Relaxed structures from a DFT study of these cases:
- PCl3 adsorbed on amorphous HfO2 with 6.7 OH per nm²
- the reaction PCl3 → PCl2* + Cl* on amorphous HfO2 with 6.7 OH per nm²
- the reaction O-H* + PCl3 → O-PCl2* + HCl on amorphous HfO2 with 6.7 OH per nm²

They can include metastable forms and reference structures, such as a clean host or a free molecule. Learned potentials proposed many of the starting structures, and made any amorphous part.

A slab (Cl3H14Hf28O63P), relaxed in r2SCAN+rVV10 with the first 49 atoms held:
109
Lattice="11.0452 0 0 -0.3012 10.8186 0 0 0 30" pbc="T T F"
H 3.936 6.808 6
O 4.146 7.474 6.655
H 0.503 1.544 7.021
H 2.618 3.776 7.006
O 1.034 0.885 7.479
O 1.971 3.436 7.627
H 6.892 8.544 7.691
O 1.544 9.102 7.87
O 9.528 8.735 8.066
Hf 3.057 7.979 8.209
H 4.377 10.627 8.22
O 2.018 6.307 8.3
O 4.565 9.685 8.312
O 6.901 8.256 8.61
Hf -0.088 9.996 8.558
O 10.165 4.413 8.75
Hf 2.333 1.742 8.914
O 4.261 1.958 8.916
Hf 1.026 4.792 8.981
H 6.879 6.044 8.958
O 9.872 0.572 9.287
O 6.962 5.309 9.578
O 7.57 2.533 9.751
Hf 8.725 8.243 9.782
O 1.72 0.124 9.932
Hf 5.617 9.168 10.042
O 1.548 3.061 10.13
Hf 8.717 4.309 10.109
O 3.958 7.954 10.117
Hf 5.618 2.347 10.356
O 9.403 6.454 10.39
O 10.53 9.066 10.431
O 5.564 0.263 10.567
Hf 8.797 1.012 10.78
O 7.66 9.826 10.836
O 0.983 5.385 10.872
O 5.046 4.194 10.951
O 6.887 7.56 10.973
O 9.74 2.813 11.216
Hf 6.206 5.764 11.69
O 1.466 8.172 11.661
Hf 0.732 10.249 11.7
Hf -0.152 6.857 11.828
Hf 0.517 3.438 11.92
O 7.726 4.499 11.956
O 4.279 2.08 12.061
O 6.846 1.814 12.203
Hf 3.387 7.977 12.179
O 5.192 9.052 12.168
O 9.97 0.158 12.249
O 0.989 1.48 12.335
O 4.173 6.114 12.33
O 2.799 10.174 12.549
Hf 5.157 0.301 12.637
O 10.297 5.04 12.594
Hf 4.025 4.003 12.765
O 9.402 8.089 12.788
Hf 7.378 8.702 12.752
O 2.087 3.875 13.163
O 6.732 6.89 13.471
O 6.681 10.458 13.515
Hf 7.478 3.124 13.613
O 5.77 4.244 13.606
O 0.453 9.901 13.726
O 0.386 6.874 13.921
Hf 10.79 1.068 13.969
O 8.856 1.71 14.225
O -0.075 3.153 14.218
O 3.01 8.111 14.246
O 4.415 0.176 14.526
Hf 10.22 5.145 14.58
Hf 10.155 8.574 14.742
O 8.277 4.691 14.806
O 7.952 8.768 14.842
Hf 2.247 10.085 14.758
H 5.789 4.864 14.925
O 3.196 5.206 15.022
O 1.557 1.227 15.077
O 6.57 1.872 15.106
Hf 7.916 0.145 15.165
Hf 1.858 3.33 15.166
O 3.897 2.864 15.302
Hf 7.415 6.689 15.382
Hf 1.926 6.799 15.383
O 9.649 10.517 15.375
O 9.455 6.827 15.616
O 0.742 5.046 15.817
O 5.873 5.307 15.843
O 0.981 8.623 15.868
Hf 4.927 1.329 16.092
O 3.117 10.678 16.708
O 6.207 10.686 16.693
Hf 4.182 4.675 16.81
O 6.645 7.631 16.967
H 6.117 9.76 16.986
O 2.346 3.579 17.248
O 2.95 6.458 17.176
H 6.054 7.128 17.549
H 2.548 10.711 17.483
Cl 9.456 1.735 17.583
O 5.042 2.809 17.614
H 1.67 4.129 17.66
P 10.868 0.169 17.765
H 3.149 6.916 17.997
Cl 9.305 9.434 18.261
H 5.454 2.807 18.479
O 4.912 5.541 18.487
H 5.639 5.206 19.014
Cl 0.546 0.649 19.665

A slab (Cl3H14Hf28O63P), relaxed in r2SCAN+rVV10 with the first 49 atoms held:
109
Lattice="11.0452 0 0 -0.3012 10.8186 0 0 0 30" pbc="T T F"
H 3.936 6.808 6
O 4.146 7.474 6.655
H 0.503 1.544 7.021
H 2.618 3.776 7.006
O 1.034 0.885 7.479
O 1.971 3.436 7.627
H 6.892 8.544 7.691
O 1.544 9.102 7.87
O 9.528 8.735 8.066
Hf 3.057 7.979 8.209
H 4.377 10.627 8.22
O 2.018 6.307 8.3
O 4.565 9.685 8.312
O 6.901 8.256 8.61
Hf -0.088 9.996 8.558
O 10.165 4.413 8.75
Hf 2.333 1.742 8.914
O 4.261 1.958 8.916
Hf 1.026 4.792 8.981
H 6.879 6.044 8.958
O 9.872 0.572 9.287
O 6.962 5.309 9.578
O 7.57 2.533 9.751
Hf 8.725 8.243 9.782
O 1.72 0.124 9.932
Hf 5.617 9.168 10.042
O 1.548 3.061 10.13
Hf 8.717 4.309 10.109
O 3.958 7.954 10.117
Hf 5.618 2.347 10.356
O 9.403 6.454 10.39
O 10.53 9.066 10.431
O 5.564 0.263 10.567
Hf 8.797 1.012 10.78
O 7.66 9.826 10.836
O 0.983 5.385 10.872
O 5.046 4.194 10.951
O 6.887 7.56 10.973
O 9.74 2.813 11.216
Hf 6.206 5.764 11.69
O 1.466 8.172 11.661
Hf 0.732 10.249 11.7
Hf -0.152 6.857 11.828
Hf 0.517 3.438 11.92
O 7.726 4.499 11.956
O 4.279 2.08 12.061
O 6.846 1.814 12.203
Hf 3.387 7.977 12.179
O 5.192 9.052 12.168
O 9.954 0.162 12.261
O 0.981 1.475 12.335
O 4.175 6.113 12.331
O 2.793 10.17 12.543
Hf 5.164 0.301 12.636
O 10.292 5.041 12.588
Hf 7.384 8.704 12.75
Hf 4.026 4.002 12.767
O 9.405 8.092 12.793
O 2.089 3.873 13.16
O 6.736 6.889 13.471
O 6.692 10.461 13.507
Hf 7.478 3.12 13.615
O 5.773 4.243 13.61
O 0.444 9.901 13.727
O 0.388 6.869 13.919
Hf 10.781 1.062 13.978
O -0.076 3.156 14.199
O 3.013 8.105 14.245
O 8.856 1.721 14.264
O 4.41 0.156 14.517
Hf 10.219 5.152 14.573
O 8.281 4.691 14.808
Hf 10.156 8.593 14.755
O 7.949 8.768 14.845
Hf 2.242 10.076 14.753
H 5.801 4.861 14.921
O 3.198 5.2 15.017
O 1.564 1.223 15.067
O 6.55 1.858 15.092
Hf 7.913 0.133 15.175
Hf 1.852 3.322 15.156
O 3.892 2.858 15.293
Hf 7.415 6.694 15.377
Hf 1.925 6.797 15.377
O 9.642 10.524 15.402
O 9.455 6.834 15.618
O 0.738 5.038 15.816
O 5.882 5.303 15.842
O 0.987 8.614 15.862
Hf 4.912 1.312 16.079
O 6.153 10.631 16.657
O 3.09 10.679 16.701
Hf 4.19 4.664 16.794
O 6.608 7.654 16.939
H 6.06 9.694 16.918
O 2.348 3.578 17.25
O 2.946 6.438 17.175
H 2.462 10.768 17.424
H 6.026 7.146 17.524
P 10.653 2.095 17.612
O 5.044 2.792 17.603
H 1.706 4.184 17.642
Cl 8.634 1.592 17.752
H 3.151 6.898 17.993
Cl 0.448 0.48 18.542
H 5.426 2.801 18.482
O 4.912 5.521 18.482
H 5.663 5.2 18.984
Cl 10.694 3.498 19.119

A slab (Cl3H14Hf28O63P), relaxed in r2SCAN+rVV10 with the first 49 atoms held:
109
Lattice="11.0452 0 0 -0.3012 10.8186 0 0 0 30" pbc="T T F"
H 3.936 6.808 6
O 4.146 7.474 6.655
H 0.503 1.544 7.021
H 2.618 3.776 7.006
O 1.034 0.885 7.479
O 1.971 3.436 7.627
H 6.892 8.544 7.691
O 1.544 9.102 7.87
O 9.528 8.735 8.066
Hf 3.057 7.979 8.209
H 4.377 10.627 8.22
O 2.018 6.307 8.3
O 4.565 9.685 8.312
O 6.901 8.256 8.61
Hf -0.088 9.996 8.558
O 10.165 4.413 8.75
Hf 2.333 1.742 8.914
O 4.261 1.958 8.916
Hf 1.026 4.792 8.981
H 6.879 6.044 8.958
O 9.872 0.572 9.287
O 6.962 5.309 9.578
O 7.57 2.533 9.751
Hf 8.725 8.243 9.782
O 1.72 0.124 9.932
Hf 5.617 9.168 10.042
O 1.548 3.061 10.13
Hf 8.717 4.309 10.109
O 3.958 7.954 10.117
Hf 5.618 2.347 10.356
O 9.403 6.454 10.39
O 10.53 9.066 10.431
O 5.564 0.263 10.567
Hf 8.797 1.012 10.78
O 7.66 9.826 10.836
O 0.983 5.385 10.872
O 5.046 4.194 10.951
O 6.887 7.56 10.973
O 9.74 2.813 11.216
Hf 6.206 5.764 11.69
O 1.466 8.172 11.661
Hf 0.732 10.249 11.7
Hf -0.152 6.857 11.828
Hf 0.517 3.438 11.92
O 7.726 4.499 11.956
O 4.279 2.08 12.061
O 6.846 1.814 12.203
Hf 3.387 7.977 12.179
O 5.192 9.052 12.168
O 9.956 0.162 12.262
O 0.979 1.477 12.333
O 4.175 6.112 12.329
O 2.795 10.175 12.544
Hf 5.155 0.299 12.634
O 10.298 5.038 12.596
Hf 7.383 8.703 12.748
Hf 4.025 4.004 12.765
O 9.405 8.089 12.791
O 2.089 3.869 13.162
O 6.735 6.888 13.469
O 6.684 10.461 13.497
Hf 7.48 3.122 13.613
O 5.771 4.235 13.611
O 0.448 9.901 13.726
O 0.39 6.871 13.919
Hf 10.792 1.063 13.982
O -0.072 3.153 14.227
O 3.019 8.109 14.24
O 8.861 1.72 14.256
O 4.419 0.164 14.524
Hf 10.226 5.149 14.582
O 8.282 4.693 14.806
Hf 10.161 8.586 14.751
O 7.95 8.768 14.839
Hf 2.245 10.087 14.756
H 5.8 4.865 14.919
O 3.205 5.196 15.014
O 1.579 1.224 15.053
O 6.568 1.861 15.114
Hf 7.914 0.133 15.158
Hf 1.863 3.329 15.164
O 3.893 2.853 15.311
Hf 7.42 6.695 15.377
Hf 1.935 6.801 15.374
O 9.646 10.518 15.397
O 9.46 6.834 15.621
O 0.749 5.05 15.82
O 5.885 5.31 15.838
O 0.992 8.617 15.86
Hf 4.921 1.319 16.091
O 6.184 10.641 16.684
O 3.1 10.678 16.707
Hf 4.199 4.671 16.803
H 6.091 9.703 16.944
O 6.631 7.649 16.952
O 2.969 6.462 17.163
O 2.36 3.601 17.255
H 6.058 7.136 17.544
H 2.503 10.712 17.459
O 5.067 2.81 17.605
H 1.699 4.194 17.632
P 9.041 1.075 17.775
Cl 10.896 1.919 17.904
H 3.176 6.921 17.98
H 5.711 2.836 18.316
O 4.924 5.547 18.48
Cl 9.016 10.114 18.716
H 5.596 5.177 19.054
Cl 8.034 2.143 19.238

A slab (Cl3H14Hf28O63P), relaxed in r2SCAN+rVV10 with the first 49 atoms held:
109
Lattice="11.0452 0 0 -0.3012 10.8186 0 0 0 30" pbc="T T F"
H 3.936 6.808 6
O 4.146 7.474 6.655
H 0.503 1.544 7.021
H 2.618 3.776 7.006
O 1.034 0.885 7.479
O 1.971 3.436 7.627
H 6.892 8.544 7.691
O 1.544 9.102 7.87
O 9.528 8.735 8.066
Hf 3.057 7.979 8.209
H 4.377 10.627 8.22
O 2.018 6.307 8.3
O 4.565 9.685 8.312
O 6.901 8.256 8.61
Hf -0.088 9.996 8.558
O 10.165 4.413 8.75
Hf 2.333 1.742 8.914
O 4.261 1.958 8.916
Hf 1.026 4.792 8.981
H 6.879 6.044 8.958
O 9.872 0.572 9.287
O 6.962 5.309 9.578
O 7.57 2.533 9.751
Hf 8.725 8.243 9.782
O 1.72 0.124 9.932
Hf 5.617 9.168 10.042
O 1.548 3.061 10.13
Hf 8.717 4.309 10.109
O 3.958 7.954 10.117
Hf 5.618 2.347 10.356
O 9.403 6.454 10.39
O 10.53 9.066 10.431
O 5.564 0.263 10.567
Hf 8.797 1.012 10.78
O 7.66 9.826 10.836
O 0.983 5.385 10.872
O 5.046 4.194 10.951
O 6.887 7.56 10.973
O 9.74 2.813 11.216
Hf 6.206 5.764 11.69
O 1.466 8.172 11.661
Hf 0.732 10.249 11.7
Hf -0.152 6.857 11.828
Hf 0.517 3.438 11.92
O 7.726 4.499 11.956
O 4.279 2.08 12.061
O 6.846 1.814 12.203
Hf 3.387 7.977 12.179
O 5.192 9.052 12.168
O 9.953 0.166 12.264
O 0.979 1.478 12.339
O 4.176 6.114 12.33
O 2.793 10.177 12.544
Hf 5.159 0.3 12.635
O 10.295 5.038 12.598
Hf 7.386 8.699 12.747
Hf 4.028 4.001 12.772
O 9.408 8.094 12.791
O 2.089 3.877 13.153
O 6.746 6.884 13.473
O 6.695 10.461 13.495
Hf 7.479 3.126 13.605
O 5.778 4.254 13.607
O 0.448 9.904 13.727
O 0.387 6.869 13.919
Hf 10.786 1.063 13.989
O -0.069 3.157 14.227
O 3.019 8.114 14.238
O 8.861 1.735 14.271
O 4.424 0.149 14.523
Hf 10.227 5.149 14.583
O 8.278 4.691 14.813
Hf 10.158 8.595 14.752
O 7.946 8.765 14.84
Hf 2.245 10.085 14.757
H 5.788 4.893 14.903
O 3.203 5.201 15.005
O 1.565 1.228 15.07
O 6.555 1.863 15.08
Hf 7.913 0.137 15.154
Hf 1.867 3.328 15.15
O 3.9 2.854 15.26
Hf 7.414 6.71 15.389
Hf 1.934 6.805 15.369
O 9.631 10.519 15.39
O 9.46 6.834 15.625
O 0.76 5.052 15.819
O 5.867 5.336 15.826
O 0.992 8.621 15.857
Hf 4.921 1.329 16.075
O 3.104 10.69 16.703
O 6.202 10.667 16.679
Hf 4.193 4.682 16.791
O 6.578 7.71 16.919
H 6.102 9.726 16.93
O 2.976 6.477 17.147
O 2.399 3.546 17.227
H 2.502 10.742 17.45
H 6.008 7.212 17.523
O 5.116 2.835 17.574
P 9.483 3.698 17.552
H 1.735 4.05 17.712
Cl 8.515 1.896 17.902
H 3.157 6.906 17.986
H 5.847 2.91 18.191
Cl 8.063 5.022 18.224
O 4.854 5.529 18.51
Cl 10.758 3.717 19.171
H 5.392 5.088 19.168

A slab (Cl3H14Hf28O63P), relaxed in r2SCAN+rVV10 with the first 49 atoms held:
109
Lattice="11.0452 0 0 -0.3012 10.8186 0 0 0 30" pbc="T T F"
H 3.936 6.808 6
O 4.146 7.474 6.655
H 0.503 1.544 7.021
H 2.618 3.776 7.006
O 1.034 0.885 7.479
O 1.971 3.436 7.627
H 6.892 8.544 7.691
O 1.544 9.102 7.87
O 9.528 8.735 8.066
Hf 3.057 7.979 8.209
H 4.377 10.627 8.22
O 2.018 6.307 8.3
O 4.565 9.685 8.312
O 6.901 8.256 8.61
Hf -0.088 9.996 8.558
O 10.165 4.413 8.75
Hf 2.333 1.742 8.914
O 4.261 1.958 8.916
Hf 1.026 4.792 8.981
H 6.879 6.044 8.958
O 9.872 0.572 9.287
O 6.962 5.309 9.578
O 7.57 2.533 9.751
Hf 8.725 8.243 9.782
O 1.72 0.124 9.932
Hf 5.617 9.168 10.042
O 1.548 3.061 10.13
Hf 8.717 4.309 10.109
O 3.958 7.954 10.117
Hf 5.618 2.347 10.356
O 9.403 6.454 10.39
O 10.53 9.066 10.431
O 5.564 0.263 10.567
Hf 8.797 1.012 10.78
O 7.66 9.826 10.836
O 0.983 5.385 10.872
O 5.046 4.194 10.951
O 6.887 7.56 10.973
O 9.74 2.813 11.216
Hf 6.206 5.764 11.69
O 1.466 8.172 11.661
Hf 0.732 10.249 11.7
Hf -0.152 6.857 11.828
Hf 0.517 3.438 11.92
O 7.726 4.499 11.956
O 4.279 2.08 12.061
O 6.846 1.814 12.203
Hf 3.387 7.977 12.179
O 5.192 9.052 12.168
O 9.973 0.158 12.247
O 0.987 1.481 12.339
O 4.176 6.113 12.33
O 2.8 10.175 12.546
Hf 5.153 0.298 12.632
O 10.293 5.037 12.596
Hf 4.027 4.005 12.772
O 9.403 8.095 12.788
Hf 7.378 8.702 12.752
O 2.088 3.873 13.16
O 6.738 6.883 13.472
O 6.682 10.462 13.51
Hf 7.482 3.124 13.605
O 5.776 4.244 13.612
O 0.455 9.903 13.725
O 0.397 6.871 13.91
Hf 10.79 1.061 13.98
O 8.854 1.708 14.211
O -0.075 3.151 14.23
O 3.025 8.111 14.24
O 4.423 0.163 14.526
Hf 10.229 5.151 14.58
Hf 10.159 8.593 14.742
O 8.289 4.671 14.84
O 7.938 8.764 14.842
Hf 2.247 10.081 14.758
H 5.798 4.862 14.934
O 3.209 5.198 15.01
O 1.571 1.222 15.07
O 6.582 1.886 15.135
Hf 7.923 0.141 15.161
Hf 1.861 3.32 15.16
O 3.904 2.86 15.296
Hf 7.418 6.697 15.384
Hf 1.938 6.799 15.368
O 9.637 10.513 15.377
O 9.458 6.84 15.593
O 0.754 5.054 15.807
O 5.881 5.3 15.855
O 0.994 8.615 15.855
Hf 4.923 1.313 16.086
O 3.111 10.665 16.705
O 6.214 10.681 16.696
Hf 4.178 4.657 16.805
O 6.646 7.638 16.968
H 6.119 9.753 16.983
O 2.33 3.589 17.243
O 2.973 6.455 17.161
Cl 9.32 1.888 17.483
H 2.513 10.71 17.456
O 4.97 2.76 17.635
H 1.65 4.16 17.619
H 6.085 7.126 17.569
P 7.999 3.468 17.793
H 3.161 6.902 17.989
Cl 9.344 4.965 18.209
O 4.902 5.479 18.507
H 5.231 2.733 18.559
H 5.523 5.089 19.125
Cl 7.408 3.016 19.755

A slab (Cl3H14Hf28O63P), relaxed in r2SCAN+rVV10 with the first 49 atoms held:
109
Lattice="11.0452 0 0 -0.3012 10.8186 0 0 0 30" pbc="T T F"
H 3.936 6.808 6
O 4.146 7.474 6.655
H 0.503 1.544 7.021
H 2.618 3.776 7.006
O 1.034 0.885 7.479
O 1.971 3.436 7.627
H 6.892 8.544 7.691
O 1.544 9.102 7.87
O 9.528 8.735 8.066
Hf 3.057 7.979 8.209
H 4.377 10.627 8.22
O 2.018 6.307 8.3
O 4.565 9.685 8.312
O 6.901 8.256 8.61
Hf -0.088 9.996 8.558
O 10.165 4.413 8.75
Hf 2.333 1.742 8.914
O 4.261 1.958 8.916
Hf 1.026 4.792 8.981
H 6.879 6.044 8.958
O 9.872 0.572 9.287
O 6.962 5.309 9.578
O 7.57 2.533 9.751
Hf 8.725 8.243 9.782
O 1.72 0.124 9.932
Hf 5.617 9.168 10.042
O 1.548 3.061 10.13
Hf 8.717 4.309 10.109
O 3.958 7.954 10.117
Hf 5.618 2.347 10.356
O 9.403 6.454 10.39
O 10.53 9.066 10.431
O 5.564 0.263 10.567
Hf 8.797 1.012 10.78
O 7.66 9.826 10.836
O 0.983 5.385 10.872
O 5.046 4.194 10.951
O 6.887 7.56 10.973
O 9.74 2.813 11.216
Hf 6.206 5.764 11.69
O 1.466 8.172 11.661
Hf 0.732 10.249 11.7
Hf -0.152 6.857 11.828
Hf 0.517 3.438 11.92
O 7.726 4.499 11.956
O 4.279 2.08 12.061
O 6.846 1.814 12.203
Hf 3.387 7.977 12.179
O 5.192 9.052 12.168
O 9.972 0.158 12.248
O 0.99 1.48 12.336
O 4.174 6.114 12.33
O 2.799 10.173 12.547
Hf 5.156 0.301 12.636
O 10.297 5.04 12.594
Hf 4.025 4.003 12.765
O 9.403 8.089 12.788
Hf 7.378 8.703 12.753
O 2.088 3.875 13.163
O 6.732 6.89 13.472
O 6.68 10.459 13.517
Hf 7.479 3.124 13.612
O 5.77 4.242 13.607
O 0.453 9.901 13.726
O 0.386 6.873 13.921
Hf 10.79 1.068 13.969
O 8.855 1.708 14.221
O -0.076 3.153 14.22
O 3.01 8.112 14.246
O 4.411 0.179 14.525
Hf 10.22 5.145 14.58
Hf 10.155 8.574 14.742
O 8.277 4.69 14.807
O 7.953 8.768 14.842
Hf 2.246 10.084 14.758
H 5.79 4.863 14.926
O 3.198 5.207 15.022
O 1.557 1.228 15.077
O 6.57 1.872 15.11
Hf 7.915 0.145 15.168
Hf 1.859 3.329 15.165
O 3.897 2.865 15.304
Hf 7.415 6.688 15.381
Hf 1.926 6.8 15.383
O 9.651 10.518 15.377
O 9.455 6.826 15.616
O 0.743 5.046 15.817
O 5.875 5.306 15.844
O 0.981 8.623 15.869
Hf 4.926 1.326 16.093
O 3.111 10.677 16.708
O 6.195 10.674 16.684
Hf 4.182 4.673 16.809
O 6.642 7.632 16.965
H 6.105 9.746 16.973
O 2.346 3.578 17.248
O 2.951 6.457 17.177
H 6.051 7.128 17.546
H 2.535 10.713 17.476
Cl 9.321 1.697 17.576
O 5.043 2.807 17.614
H 1.671 4.132 17.658
P 10.787 0.182 17.794
H 3.148 6.913 17.998
Cl 9.269 9.4 18.239
H 5.455 2.807 18.479
O 4.911 5.539 18.488
H 5.637 5.203 19.016
Cl 0.374 0.678 19.719

A slab (Cl3H14Hf28O63P), relaxed in r2SCAN+rVV10 with the first 49 atoms held:
109
Lattice="11.0452 0 0 -0.3012 10.8186 0 0 0 30" pbc="T T F"
H 3.936 6.808 6
O 4.146 7.474 6.655
H 0.503 1.544 7.021
H 2.618 3.776 7.005
O 1.034 0.885 7.479
O 1.971 3.436 7.627
H 6.892 8.544 7.691
O 1.544 9.102 7.87
O 9.528 8.735 8.066
Hf 3.057 7.979 8.209
H 4.377 10.627 8.22
O 2.018 6.307 8.3
O 4.565 9.685 8.312
O 6.901 8.256 8.61
Hf -0.088 9.996 8.558
O 10.165 4.413 8.75
Hf 2.333 1.742 8.914
O 4.261 1.958 8.916
Hf 1.026 4.792 8.981
H 6.879 6.044 8.958
O 9.872 0.572 9.287
O 6.962 5.309 9.578
O 7.57 2.533 9.751
Hf 8.725 8.243 9.782
O 1.72 0.124 9.932
Hf 5.617 9.168 10.042
O 1.548 3.061 10.13
Hf 8.717 4.309 10.109
O 3.958 7.954 10.117
Hf 5.618 2.347 10.356
O 9.403 6.454 10.39
O 10.53 9.066 10.431
O 5.564 0.263 10.567
Hf 8.797 1.012 10.78
O 7.66 9.826 10.836
O 0.983 5.385 10.872
O 5.046 4.194 10.951
O 6.887 7.56 10.973
O 9.74 2.813 11.216
Hf 6.206 5.764 11.69
O 1.466 8.172 11.661
Hf 0.732 10.249 11.7
Hf -0.152 6.857 11.828
Hf 0.517 3.438 11.92
O 7.726 4.499 11.956
O 4.279 2.08 12.061
O 6.846 1.814 12.203
Hf 3.387 7.977 12.179
O 5.192 9.052 12.168
O 9.97 0.155 12.235
O 0.981 1.479 12.343
O 4.17 6.114 12.327
O 2.779 10.153 12.545
O 10.296 5.04 12.592
Hf 5.225 0.311 12.657
Hf 4.02 3.994 12.767
O 9.404 8.091 12.828
Hf 7.376 8.722 12.785
O 2.08 3.871 13.171
O 6.763 6.876 13.455
Hf 7.467 3.114 13.603
O 5.771 4.299 13.609
O 6.699 10.447 13.596
O 0.439 9.887 13.725
O 0.423 6.841 13.914
Hf 10.75 1.049 13.967
O 8.832 1.722 14.205
O 10.952 3.146 14.207
O 3.022 8.11 14.257
O 4.35 0.212 14.48
Hf 10.264 5.128 14.576
Hf 2.234 10.08 14.727
O 8.289 4.727 14.769
H 5.77 4.991 14.809
Hf 10.154 8.588 14.766
O 7.922 8.677 14.935
O 6.465 1.873 14.99
O 3.225 5.236 14.965
O 1.528 1.227 15.068
Hf 1.823 3.28 15.144
O 3.876 2.912 15.226
Hf 7.933 0.232 15.326
Hf 7.513 6.625 15.319
O 9.616 10.491 15.326
Hf 1.922 6.814 15.376
O 9.528 6.797 15.634
O 0.784 5.018 15.821
O 5.855 5.436 15.768
O 0.988 8.596 15.869
Hf 4.878 1.324 16.052
Hf 4.194 4.64 16.627
O 5.962 10.594 16.562
O 3.03 10.734 16.686
O 2.444 3.536 17.226
O 3.054 6.402 17.165
O 7.1 7.168 17.342
H 2.678 0.01 17.385
Cl 8.498 1.624 17.394
H 6.009 10.159 17.424
O 5.236 2.902 17.478
H 6.189 2.905 17.667
H 1.771 4.031 17.706
H 3.16 6.884 17.989
H 5.928 6.196 18.123
P 7.961 8.093 18.268
O 5.25 5.542 18.442
H 5.72 4.937 19.027
Cl 6.403 9.02 19.385
Cl 8.578 6.717 19.724

A slab (Cl2H13Hf28O63P), relaxed in r2SCAN+rVV10 with the first 49 atoms held:
107
Lattice="11.0452 0 0 -0.3012 10.8186 0 0 0 30" pbc="T T F"
H 3.936 6.808 6
O 4.146 7.474 6.655
H 0.503 1.544 7.021
H 2.618 3.776 7.006
O 1.034 0.885 7.479
O 1.971 3.436 7.627
H 6.892 8.544 7.691
O 1.544 9.102 7.87
O 9.528 8.735 8.066
Hf 3.057 7.979 8.209
H 4.377 10.627 8.22
O 2.018 6.307 8.3
O 4.565 9.685 8.312
O 6.901 8.256 8.61
Hf -0.088 9.996 8.558
O 10.165 4.413 8.75
Hf 2.333 1.742 8.914
O 4.261 1.958 8.916
Hf 1.026 4.792 8.981
H 6.879 6.044 8.958
O 9.872 0.572 9.287
O 6.962 5.309 9.578
O 7.57 2.533 9.751
Hf 8.725 8.243 9.782
O 1.72 0.124 9.932
Hf 5.617 9.168 10.042
O 1.548 3.061 10.13
Hf 8.717 4.309 10.109
O 3.958 7.954 10.117
Hf 5.618 2.347 10.356
O 9.403 6.454 10.39
O 10.53 9.066 10.431
O 5.564 0.263 10.567
Hf 8.797 1.012 10.78
O 7.66 9.826 10.836
O 0.983 5.385 10.872
O 5.046 4.194 10.951
O 6.887 7.56 10.973
O 9.74 2.813 11.216
Hf 6.206 5.764 11.69
O 1.466 8.172 11.661
Hf 0.732 10.249 11.7
Hf -0.152 6.857 11.828
Hf 0.517 3.438 11.92
O 7.726 4.499 11.956
O 4.279 2.08 12.061
O 6.846 1.814 12.203
Hf 3.387 7.977 12.179
O 5.192 9.052 12.168
O 9.953 0.168 12.261
O 0.984 1.477 12.345
O 4.193 6.128 12.339
Hf 5.146 0.302 12.638
O 10.286 5.04 12.579
O 2.797 10.188 12.554
Hf 7.387 8.694 12.746
Hf 4.041 3.986 12.832
O 9.398 8.112 12.827
O 2.076 3.931 13.126
O 6.805 6.856 13.431
O 6.714 10.456 13.493
Hf 7.483 3.137 13.578
O 5.816 4.316 13.633
O 0.454 9.914 13.728
O 0.401 6.867 13.907
Hf 10.77 1.057 13.982
O -0.075 3.154 14.182
O 8.851 1.742 14.299
O 3.028 8.131 14.262
O 4.476 0.1 14.543
Hf 10.3 5.167 14.561
O 8.318 4.745 14.782
Hf 10.198 8.603 14.768
Hf 2.269 10.076 14.76
O 3.87 2.81 14.936
H 5.737 5.074 14.884
O 3.266 5.229 14.928
O 7.854 8.698 14.939
O 6.535 1.895 15.023
O 1.527 1.226 15.078
Hf 1.866 3.285 15.087
Hf 7.871 0.158 15.158
Hf 7.537 6.618 15.293
O 9.58 10.5 15.369
Hf 1.976 6.809 15.459
O 9.543 6.837 15.634
O 0.802 5.01 15.797
O 5.827 5.567 15.792
O 0.986 8.645 15.85
Hf 4.869 1.456 16.007
O 3.105 10.806 16.684
O 6.525 0.101 16.771
Hf 4.097 4.931 16.753
O 2.484 3.542 17.135
O 2.91 6.436 17.172
H 6.007 10.129 17.284
O 5.085 3.039 17.423
O 7.333 6.873 17.457
H 2.555 10.798 17.473
H 1.77 4.036 17.559
H 6.554 6.434 17.915
H 5.799 3.118 18.062
H 7.912 7.267 18.114
O 5.209 5.772 18.459
Cl 4.699 8.656 18.667
P 4.607 6.711 19.557
Cl 6.33 6.919 20.776
